Relaxed structures from a DFT study of these cases:
- (1,3-cyclohexadiene)(p-cymene)ruthenium adsorbed on bare C54-TiSi2(001)
- the reaction Ru(cymene)(chd) → C16H21Ru* + H* (by C-H scission; Ru(cymene)(chd) = (1,3-cyclohexadiene)(p-cymene)ruthenium) on bare C54-TiSi2(001)
- the reaction Ru(cymene)(chd) → Ru(cymene)* + chd* (with further changes of bonds; Ru(cymene)(chd) = (1,3-cyclohexadiene)(p-cymene)ruthenium) on bare C54-TiSi2(001)
- the reaction Ru(cymene)(chd) → Ru(chd)* + cymene* (Ru(cymene)(chd) = (1,3-cyclohexadiene)(p-cymene)ruthenium) on bare C54-TiSi2(001)

They can include metastable forms and reference structures, such as a clean host or a free molecule. Learned potentials proposed many of the starting structures, and made any amorphous part.

A slab (C16H22RuSi64Ti32), relaxed in r2SCAN+rVV10 with the first 48 atoms held:
135
Lattice="12.5473 0 0 -1.763 12.492 0 0 0 30" pbc="T T F"
Si 4.962 0.254 6
Ti 2.242 0.781 6
Si 12.07 1.307 6
Si 9.447 1.816 6
Ti 6.727 2.342 6
Si 4.008 2.869 6
Si 1.384 3.377 6
Ti 11.212 3.904 6
Si 8.493 4.43 6
Si 5.869 4.939 6
Ti 3.15 5.465 6
Si 0.43 5.992 6
Si 10.354 6.5 6
Ti 7.634 7.027 6
Si 4.915 7.553 6
Si 2.292 8.062 6
Ti -0.428 8.588 6
Si 9.4 9.115 6
Si 6.776 9.623 6
Ti 4.057 10.15 6
Si 1.338 10.676 6
Si -1.286 11.184 6
Ti 8.542 11.711 6
Si 5.822 12.238 6
Ti 0 0 8.127
Si 9.828 0.527 8.127
Si 7.204 1.035 8.127
Ti 4.485 1.562 8.127
Si 1.765 2.088 8.127
Si 11.689 2.596 8.127
Ti 8.97 3.123 8.127
Si 6.25 3.65 8.127
Si 3.627 4.158 8.127
Ti 0.907 4.684 8.127
Si 10.735 5.211 8.127
Si 8.112 5.719 8.127
Ti 5.392 6.246 8.127
Si 2.673 6.773 8.127
Si 0.049 7.281 8.127
Ti 9.877 7.808 8.127
Si 7.158 8.334 8.127
Si 4.534 8.842 8.127
Ti 1.815 9.369 8.127
Si -0.905 9.896 8.127
Si 9.019 10.404 8.127
Ti 6.299 10.931 8.127
Si 3.58 11.457 8.127
Si 0.956 11.965 8.127
Si 0.94 1.037 10.249
Ti 10.778 1.547 10.24
Si -0.008 3.624 10.239
Ti 8.097 9.389 10.231
Ti 4.516 12.477 10.224
Si 3.556 0.519 10.254
Si 8.053 2.029 10.267
Si 5.452 2.532 10.312
Ti 2.713 3.103 10.291
Si 9.892 4.088 10.323
Si 4.472 5.234 10.301
Si 1.812 5.732 10.258
Ti 11.624 6.24 10.341
Si 8.921 6.839 10.312
Si 6.296 7.329 10.273
Si 0.874 8.327 10.264
Si 10.796 8.876 10.252
Si 5.346 9.936 10.273
Si 2.751 10.378 10.267
Ti 0.033 10.929 10.292
Si 9.846 11.482 10.27
Si 7.258 11.934 10.274
Ti 7.192 4.68 10.418
Ti 3.583 7.81 10.403
Si 2.249 4.569 12.319
Si -0.376 4.727 12.347
Si 11.241 0.283 12.392
Ti 8.535 0.644 12.423
Si 3.318 1.69 12.387
Ti 0.515 2.34 12.38
Si 7.991 3.079 12.442
Ti 4.981 3.888 12.408
Ti 9.392 5.474 12.379
Ti 1.234 6.982 12.423
Si 11.093 7.766 12.371
Ti 5.852 8.746 12.416
Si 0.602 9.502 12.356
Ti 10.382 10.22 12.389
Si 7.734 10.608 12.408
Si 4.798 11.231 12.398
Ti 2.19 11.671 12.355
Si -0.476 12.362 12.354
Si 5.861 1.147 12.471
Si 10.416 2.744 12.493
Si 6.695 6.413 12.461
Si 8.555 8.175 12.463
Si 4.024 6.398 12.592
Si 3.158 9.195 12.569
Ru 6.9 4.583 13.709
C 3.814 8.575 14.332
C 3.646 7.065 14.418
H 4.908 8.8 14.436
H 10.123 5.197 14.639
H 2.029 5.62 14.821
C 2.269 6.68 14.801
H 1.075 9.707 14.934
H 4.387 6.598 15.079
C 1.315 7.579 15.157
H 0.315 7.216 15.383
H 3.298 10.377 15.437
H 10.599 6.7 15.461
C 1.634 8.991 15.549
C 3.135 9.296 15.506
H 5.695 0.347 15.604
H 4.279 1.405 15.578
C 10.114 5.734 15.601
H 8.217 6.706 15.563
H 4.534 3.818 15.707
C 5.608 3.687 15.803
C 6.442 4.829 15.861
H 6.008 5.822 15.928
C 6.13 2.404 16.02
C 7.845 4.676 16.007
C 5.228 1.212 16.08
C 8.703 5.914 16.146
C 7.507 2.272 16.219
C 8.35 3.38 16.181
H 9.418 3.235 16.29
H 10.74 5.131 16.265
H 7.929 1.284 16.374
H 3.602 8.962 16.442
H 1.26 9.138 16.57
H 5.015 0.946 17.121
C 8.751 6.364 17.611
H 9.331 7.285 17.71
H 7.748 6.549 17.999
H 9.217 5.595 18.231

A slab (C16H22RuSi64Ti32), relaxed in r2SCAN+rVV10 with the first 48 atoms held:
135
Lattice="12.5473 0 0 -1.763 12.492 0 0 0 30" pbc="T T F"
Si 4.962 0.254 6
Ti 2.242 0.781 6
Si 12.07 1.307 6
Si 9.447 1.816 6
Ti 6.727 2.342 6
Si 4.008 2.869 6
Si 1.384 3.377 6
Ti 11.212 3.904 6
Si 8.493 4.43 6
Si 5.869 4.939 6
Ti 3.15 5.465 6
Si 0.43 5.992 6
Si 10.354 6.5 6
Ti 7.634 7.027 6
Si 4.915 7.553 6
Si 2.292 8.062 6
Ti -0.428 8.588 6
Si 9.4 9.115 6
Si 6.776 9.623 6
Ti 4.057 10.15 6
Si 1.338 10.676 6
Si -1.286 11.184 6
Ti 8.542 11.711 6
Si 5.822 12.238 6
Ti 0 0 8.127
Si 9.828 0.527 8.127
Si 7.204 1.035 8.127
Ti 4.485 1.562 8.127
Si 1.765 2.088 8.127
Si 11.689 2.596 8.127
Ti 8.97 3.123 8.127
Si 6.25 3.65 8.127
Si 3.627 4.158 8.127
Ti 0.907 4.684 8.127
Si 10.735 5.211 8.127
Si 8.112 5.719 8.127
Ti 5.392 6.246 8.127
Si 2.673 6.773 8.127
Si 0.049 7.281 8.127
Ti 9.877 7.808 8.127
Si 7.158 8.334 8.127
Si 4.534 8.842 8.127
Ti 1.814 9.369 8.127
Si -0.905 9.896 8.127
Si 9.019 10.404 8.127
Ti 6.299 10.93 8.127
Si 3.58 11.457 8.127
Si 0.956 11.965 8.127
Si 8.045 2.095 10.236
Ti 2.698 3.113 10.239
Si 9.885 4.185 10.24
Ti 11.664 6.238 10.234
Si 7.243 11.95 10.249
Ti 6.268 0.009 10.269
Si 3.547 0.55 10.307
Si 0.937 1.06 10.26
Ti 10.763 1.58 10.317
Si 5.424 2.563 10.291
Si -0.034 3.693 10.291
Ti 7.174 4.697 10.314
Si 4.473 5.183 10.26
Si 1.849 5.663 10.295
Si 8.924 6.821 10.274
Si 6.285 7.32 10.259
Ti 3.594 7.784 10.313
Si 0.908 8.287 10.256
Si 10.808 8.777 10.28
Si 5.351 9.958 10.275
Si 2.73 10.403 10.297
Ti 0.018 10.927 10.33
Si 9.892 11.447 10.255
Ti 8.092 9.389 10.418
Ti 8.646 0.826 12.303
Ti 9.329 5.484 12.347
Ti 10.449 10.138 12.339
Si 11.296 0.066 12.383
Si 5.852 1.314 12.425
Ti 0.39 2.38 12.392
Si 10.244 3.077 12.359
Si 7.706 3.234 12.361
Ti 4.999 3.875 12.405
Si 2.275 4.305 12.439
Si -0.491 5.014 12.425
Si 6.665 6.193 12.388
Si 4.112 6.31 12.372
Ti 1.371 6.946 12.403
Si 11.125 7.44 12.407
Ti 5.606 8.628 12.38
Si 2.941 9.157 12.423
Si 0.453 9.371 12.369
Ti 2.288 11.72 12.415
Si -0.468 12.432 12.389
Si 3.132 1.895 12.455
Si 5.133 11.404 12.498
Si 8.451 8.03 12.617
Si 7.686 10.834 12.608
Ru 4.359 9.935 14.049
C 8.538 8.82 14.425
C 7.824 10.179 14.462
H 9.622 9.008 14.569
H 1.643 7.54 14.695
H 6.236 7.145 14.765
H 1.63 9.924 14.878
H 8.458 10.938 14.945
C 6.517 10.191 15.17
H 8.573 6.893 15.427
H 6.143 11.175 15.452
H 1.68 5.249 15.575
C 6.586 7.733 15.625
C 8.108 7.878 15.556
H -0.449 6.65 15.72
C 5.911 9.077 15.693
C 2.292 9.81 15.729
C 1.59 7.394 15.796
H 2.856 11.891 15.762
H 3.256 6 15.853
H -0.336 8.406 15.891
C 2.199 6.037 16.125
C 0.113 7.458 16.195
C 2.941 10.931 16.263
C 2.347 8.566 16.378
H 5.135 9.199 16.437
H 6.301 7.147 16.505
H 8.465 8.277 16.514
H 2.105 5.812 17.19
H 0.017 7.366 17.28
C 3.631 10.849 17.475
H 5.777 0.47 17.59
C 3.026 8.495 17.591
H 5.441 11.949 17.804
C 4.372 12.029 18.026
H 3.079 7.556 18.128
C 3.644 9.619 18.134
H 4.164 9.534 19.084
H 4.273 12.091 19.111

A slab (C16H22RuSi64Ti32), relaxed in r2SCAN+rVV10 with the first 48 atoms held:
135
Lattice="12.5473 0 0 -1.763 12.492 0 0 0 30" pbc="T T F"
Si 4.962 0.254 6
Ti 2.242 0.781 6
Si 12.07 1.307 6
Si 9.447 1.816 6
Ti 6.727 2.342 6
Si 4.008 2.869 6
Si 1.384 3.377 6
Ti 11.212 3.904 6
Si 8.493 4.43 6
Si 5.869 4.939 6
Ti 3.15 5.465 6
Si 0.43 5.992 6
Si 10.354 6.5 6
Ti 7.634 7.027 6
Si 4.915 7.553 6
Si 2.292 8.062 6
Ti -0.428 8.588 6
Si 9.4 9.115 6
Si 6.776 9.623 6
Ti 4.057 10.15 6
Si 1.338 10.676 6
Si -1.286 11.184 6
Ti 8.542 11.711 6
Si 5.822 12.238 6
Ti 0 0 8.127
Si 9.828 0.527 8.127
Si 7.204 1.035 8.127
Ti 4.485 1.562 8.127
Si 1.765 2.088 8.127
Si 11.689 2.596 8.127
Ti 8.97 3.123 8.127
Si 6.25 3.65 8.127
Si 3.627 4.158 8.127
Ti 0.907 4.684 8.127
Si 10.735 5.211 8.127
Si 8.112 5.719 8.127
Ti 5.392 6.246 8.127
Si 2.673 6.773 8.127
Si 0.049 7.281 8.127
Ti 9.877 7.808 8.127
Si 7.158 8.334 8.127
Si 4.534 8.842 8.127
Ti 1.814 9.369 8.127
Si -0.905 9.896 8.127
Si 9.019 10.404 8.127
Ti 6.299 10.93 8.127
Si 3.58 11.457 8.127
Si 0.956 11.965 8.127
Si 0.909 1.073 10.242
Si 5.406 2.606 10.245
Ti 2.695 3.127 10.239
Si 9.898 4.185 10.242
Ti 11.666 6.225 10.226
Si 0.926 8.251 10.218
Si 7.242 11.964 10.243
Si 3.556 0.552 10.339
Ti 10.76 1.572 10.315
Si 8.044 2.106 10.26
Si -0.034 3.691 10.281
Ti 7.174 4.693 10.29
Si 4.457 5.219 10.262
Si 1.856 5.67 10.271
Si 8.925 6.785 10.259
Si 6.309 7.326 10.277
Ti 3.604 7.813 10.311
Si 10.805 8.78 10.285
Ti 8.114 9.374 10.303
Ti 0.012 10.919 10.343
Si 9.885 11.455 10.263
Ti 4.519 12.49 10.31
Si 5.353 9.928 10.363
Si 2.757 10.37 10.37
Si 1.361 0.006 12.329
Si 5.855 1.461 12.312
Si 6.687 6.118 12.346
Si 0.414 9.271 12.289
Si 7.663 10.851 12.344
Si 11.351 0.114 12.4
Ti 8.632 0.83 12.353
Ti 0.389 2.389 12.392
Si 10.263 3.049 12.357
Si 7.732 3.297 12.39
Ti 4.994 3.923 12.389
Si 2.27 4.359 12.416
Si -0.513 4.996 12.418
Ti 9.359 5.47 12.396
Si 4.074 6.382 12.362
Ti 1.34 6.911 12.386
Si 8.657 7.985 12.375
Ti 10.395 10.119 12.364
Si 3.145 1.986 12.49
Si 11.217 7.386 12.464
Ti 5.851 8.613 12.52
Si 2.959 9.008 12.542
Ti 2.332 11.769 12.524
Si 5.138 11.267 12.555
H 1.271 10.842 13.93
H 4.893 0.295 14.017
H 6.813 9.27 14.313
Ru 3.947 10.176 14.364
H -0.981 10.864 14.411
H 6.111 6.888 14.757
C 5.852 9.07 14.84
C 1.941 11.026 14.814
C 2.927 12.072 14.863
H 3.799 6.815 15.072
H 10.629 9.474 15.076
H 0.454 8.907 15.175
C -1.195 10.266 15.311
H 5.595 2.208 15.402
C 5.75 7.658 15.441
H 6.878 1.07 15.755
C 5.541 10.119 15.79
C 4.311 7.392 15.852
C 0.093 9.659 15.892
C 1.183 10.701 16.01
H 6.174 10.973 15.995
H 10.887 10.953 16.023
C 4.907 0.302 16.096
C 5.898 1.418 16.099
C 3.601 8.696 16.086
H 6.419 7.631 16.309
H 2.584 8.621 16.454
C 4.328 9.852 16.483
H 4.276 6.776 16.761
H -0.943 8.135 17.011
H 6.006 1.855 17.091
C -0.235 8.943 17.199
H 3.918 10.582 17.167
C 1.453 11.391 17.154
C 2.423 12.437 17.196
H 0.657 8.516 17.661
H -0.697 9.622 17.92
H 4.343 0.478 18.128
H 0.905 11.161 18.061
